Relaxed structures: Im-3m Ta(110) on R-3m RbLaS2(0001)

8 cells of Ta(110) on 4 of RbLaS2(0001), with [3-31] along [1-100]; the film is strained by +4.9% and −0.7% in the plane and −2.0% along its normal. The learned potential PET-MAD placed the film on the substrate, for up to three pairs of terminations. DFT then relaxed up to 6 Å on each side of the interface, with the rest of the substrate held and the rest of the film rigid, and the same atoms of each slab alone.

The interface (La12Rb12S24Ta40), relaxed in r2SCAN+rVV10:
88
Lattice="-6.4429 -3.7198 0 4.2953 -7.4397 0 0 0 48" pbc="T T F"
Rb -0.037 -7.46 6.602
Rb -2.185 -3.741 6.602
S -2.128 -8.666 8.617
S 2.11 -8.699 8.555
S -0.038 -4.979 8.555
S -4.275 -4.946 8.617
La -0.025 -9.93 10.145
La -2.172 -6.21 10.145
La 2.159 -6.192 10.061
La 0.011 -2.472 10.061
S 4.267 -7.454 11.629
S 0.022 -7.424 11.636
S -2.126 -3.704 11.636
S 2.119 -3.734 11.629
Rb -2.148 -8.68 13.87
Rb -4.295 -4.96 13.87
Rb 0 -4.96 13.87
Rb -2.148 -1.24 13.87
S -2.148 -6.2 16.146
S 2.148 -6.2 16.146
S -4.295 -2.48 16.146
S 0 -2.48 16.146
La 0 -7.44 17.673
La -2.148 -3.72 17.673
La 2.148 -3.72 17.673
La 0 0 17.673
S -2.148 -8.68 19.2
S -4.295 -4.96 19.2
S 0 -4.96 19.2
S -2.148 -1.24 19.2
Rb -2.148 -6.2 21.476
Rb 2.148 -6.2 21.476
Rb -4.295 -2.48 21.476
Rb 0 -2.48 21.476
S -0.026 -7.455 23.699
S -4.267 -7.423 23.726
S -6.415 -3.704 23.726
S -2.175 -3.736 23.699
La 0.011 -4.952 25.203
La -2.136 -1.234 25.204
La -2.164 -8.688 25.308
La -4.312 -4.969 25.31
S 2.113 -6.219 26.697
S -0.036 -2.501 26.7
S -2.108 -6.176 26.764
S -4.256 -2.457 26.765
Rb 0.037 -7.414 28.794
Rb -2.11 -3.696 28.803
Ta -3.184 -9.292 32.471
Ta 1.366 -7.917 32.497
Ta -1.295 -6.951 32.494
Ta -3.997 -6.048 32.467
Ta 0.567 -4.652 32.467
Ta -2.11 -3.712 32.52
Ta -4.794 -2.783 32.464
Ta -0.228 -1.381 32.464
Ta -0.904 -8.6 34.664
Ta -3.591 -7.669 34.661
Ta 3.661 -7.2 34.66
Ta 0.973 -6.271 34.666
Ta -1.709 -5.344 34.681
Ta -4.397 -4.415 34.658
Ta 0.171 -3.015 34.658
Ta -2.517 -2.086 34.682
Ta -3.184 -9.295 36.946
Ta 1.379 -7.9 36.946
Ta -1.305 -6.97 36.946
Ta -3.99 -6.04 36.946
Ta 0.574 -4.646 36.946
Ta -2.11 -3.716 36.946
Ta -4.795 -2.786 36.946
Ta -0.231 -1.391 36.946
Ta -0.899 -8.599 39.268
Ta -3.583 -7.669 39.268
Ta 3.665 -7.204 39.268
Ta 0.98 -6.274 39.268
Ta -1.704 -5.344 39.268
Ta -4.389 -4.414 39.268
Ta 0.175 -3.019 39.268
Ta -2.51 -2.09 39.268
Ta -3.172 -9.298 41.422
Ta 1.392 -7.903 41.422
Ta -1.293 -6.973 41.422
Ta -3.977 -6.043 41.422
Ta 0.586 -4.648 41.422
Ta -2.098 -3.718 41.422
Ta -4.783 -2.788 41.422
Ta -0.219 -1.393 41.422

The strained slab of Im-3m Ta(110) alone (Ta40), relaxed in r2SCAN+rVV10:
40
Lattice="-6.4429 -3.7198 0 4.2953 -7.4397 0 0 0 22.4" pbc="T T F"
Ta -3.194 -9.292 6.737
Ta 1.37 -7.898 6.737
Ta -1.314 -6.968 6.737
Ta -4 -6.039 6.737
Ta 0.565 -4.643 6.737
Ta -2.12 -3.712 6.737
Ta -4.805 -2.784 6.737
Ta -0.24 -1.387 6.737
Ta -0.912 -8.595 8.92
Ta -3.596 -7.665 8.921
Ta 3.652 -7.2 8.921
Ta 0.967 -6.27 8.92
Ta -1.717 -5.34 8.92
Ta -4.402 -4.41 8.92
Ta 0.162 -3.015 8.92
Ta -2.522 -2.085 8.921
Ta -3.197 -9.293 11.2
Ta 1.367 -7.898 11.2
Ta -1.317 -6.968 11.2
Ta -4.002 -6.038 11.2
Ta 0.562 -4.643 11.2
Ta -2.123 -3.713 11.2
Ta -4.807 -2.783 11.2
Ta -0.244 -1.388 11.2
Ta -0.911 -8.597 13.522
Ta -3.596 -7.667 13.522
Ta 3.653 -7.202 13.522
Ta 0.968 -6.272 13.522
Ta -1.716 -5.342 13.522
Ta -4.401 -4.412 13.522
Ta 0.163 -3.017 13.522
Ta -2.522 -2.087 13.522
Ta -3.184 -9.296 15.676
Ta 1.38 -7.901 15.676
Ta -1.305 -6.971 15.676
Ta -3.99 -6.041 15.676
Ta 0.574 -4.646 15.676
Ta -2.111 -3.716 15.676
Ta -4.795 -2.786 15.676
Ta -0.231 -1.391 15.676
